Relaxed crystal structures

Sr3MnTiO7 (I4mm), relaxed in r2SCAN+U:
{"group": "I4mm", "cell": {"a": 3.854, "c": 20.212}, "sites": [["Sr", "2a", 0, 0, 0], ["Sr", "2a", 0, 0, 0.1797], ["Sr", "2a", 0, 0, 0.3682], ["Mn", "2a", 0, 0, 0.5853], ["Ti", "2a", 0, 0, 0.7792], ["O", "2a", 0, 0, 0.4912], ["O", "2a", 0, 0, 0.6799], ["O", "2a", 0, 0, 0.8763], ["O", "4b", 0, 0.5, 0.0865], ["O", "4b", 0, 0.5, 0.2781]]}
